Relaxed structures: BaHf0.25Sn0.75O3/BaZrO3 on BaSnO3(001)

Each layer is strained to the substrate's lattice, and an alloy is one ordered cell. In a superlattice, the layers' middles were held while the interfaces relaxed.

Bulk BaHf0.25Sn0.75O3, strained in its (001) plane, started from a⁻a⁻c⁻ tilts (BaHf0.25Sn0.75O3), relaxed in r2SCAN:
{"group": "P4/m", "cell": {"a": 5.842, "c": 8.296}, "sites": [["Ba", "4i", 0, 0.5, 0.252], ["Hf", "1a", 0, 0, 0], ["O", "2g", 0, 0, 0.2514], ["O", "2h", 0.5, 0.5, 0.2512], ["O", "4j", 0.2508, 0.2509, 0], ["O", "4k", 0.25, 0.7498, 0.5], ["Sn", "1b", 0, 0, 0.5], ["Sn", "1c", 0.5, 0.5, 0], ["Sn", "1d", 0.5, 0.5, 0.5]]}

A superlattice of the two layers (24 Ba, 3 Hf, 72 O, 8 Sn and 13 Zr atoms), relaxed in r2SCAN:
120
Lattice="5.842 0 0 0 5.842 0 0 -0.0021 50.4637" pbc="T T T"
Ba 2.921 0.004 2.098
Ba 0 2.924 2.098
O 2.92 2.921 2.093
O 0.002 5.84 2.081
Sn 0 0.001 4.146
O 1.476 1.446 4.149
O 4.397 1.476 4.146
O 1.445 4.367 4.15
O 4.367 4.397 4.147
Sn 2.921 2.922 4.152
Ba 2.921 0.001 6.207
O 5.84 0.001 6.211
Ba 0 2.922 6.207
O 2.923 2.921 6.213
Hf 0 0 8.296
O 1.465 1.466 8.294
O 4.376 1.465 8.299
Sn 2.921 2.921 8.296
O 1.466 4.377 8.293
O 4.377 4.376 8.298
O 0.003 0 10.382
Ba 2.921 0 10.387
Ba 0 2.921 10.387
O 2.917 2.921 10.38
Sn 0 0 12.444
O 1.461 1.461 12.446
O 4.381 1.461 12.441
Sn 2.921 2.921 12.444
O 1.461 4.381 12.447
O 4.381 4.381 12.442
Ba 2.921 0 14.501
O 5.839 0 14.507
Ba 0 2.921 14.501
O 2.925 2.92 14.508
Hf 0 0 16.595
O 1.463 1.468 16.593
O 4.374 1.463 16.596
Sn 2.921 2.921 16.594
O 1.468 4.379 16.593
O 4.379 4.374 16.596
O 0.001 0 18.683
Ba 2.921 0 18.687
Ba 0 2.921 18.687
O 2.92 2.921 18.681
Sn 0 0 20.749
O 1.483 1.438 20.748
O 4.404 1.483 20.747
Sn 2.921 2.921 20.747
O 1.438 4.358 20.749
O 4.359 4.404 20.747
O 0 0 22.813
Ba 2.921 0 22.798
Ba 0 2.921 22.799
O 2.922 2.921 22.813
Zr 0 0 24.94
O 4.243 1.322 24.944
O 1.322 1.598 24.944
Zr 2.921 2.921 24.939
O 4.52 4.242 24.944
O 1.599 4.519 24.943
O 0 -0.001 27.061
Ba 2.921 -0.001 27.058
Ba 0 2.92 27.058
O 2.921 2.921 27.061
Zr 0 -0.001 29.191
O 1.615 1.305 29.19
O 4.536 1.614 29.19
Zr 2.921 2.92 29.191
O 1.306 4.226 29.19
O 4.227 4.535 29.191
O 0.001 -0.001 31.319
Ba 2.921 -0.001 31.318
Ba 0 2.92 31.318
O 2.92 2.92 31.319
Zr 0 -0.001 33.449
O 4.226 1.304 33.448
O 1.305 1.615 33.45
Zr 2.921 2.92 33.449
O 4.537 4.225 33.448
O 1.616 4.536 33.45
Ba 2.92 -0.001 35.576
O 5.84 -0.001 35.576
Ba 0.001 2.92 35.576
O 2.923 2.92 35.576
Zr 0 -0.001 37.702
O 1.616 1.304 37.701
O 4.537 1.615 37.703
Zr 2.921 2.92 37.702
O 1.305 4.225 37.701
O 4.226 4.536 37.703
O 0.002 -0.001 39.829
Ba 2.922 -0.001 39.829
Ba -0.001 2.92 39.829
O 2.919 2.92 39.829
Zr 0 -0.001 41.956
O 4.227 1.305 41.955
O 1.305 1.614 41.956
Zr 2.921 2.92 41.955
O 4.536 4.226 41.955
O 1.616 4.536 41.956
O 0 -0.002 44.083
Ba 2.921 -0.001 44.083
Ba 0 2.92 44.083
O 2.921 2.92 44.08
Zr 0 -0.001 46.209
O 1.613 1.307 46.207
O 4.534 1.61 46.207
Zr 2.921 2.92 46.205
O 1.309 4.229 46.208
O 4.231 4.532 46.208
O 0 -0.002 48.34
Ba 2.921 0.001 48.339
Ba 0 2.921 48.339
O 2.922 2.916 48.327
Hf 0 -0.001 50.439
O 4.298 1.363 50.438
O 1.368 1.54 50.436
Zr 2.921 2.92 50.441
O 4.476 4.294 50.435
O 1.545 4.472 50.434
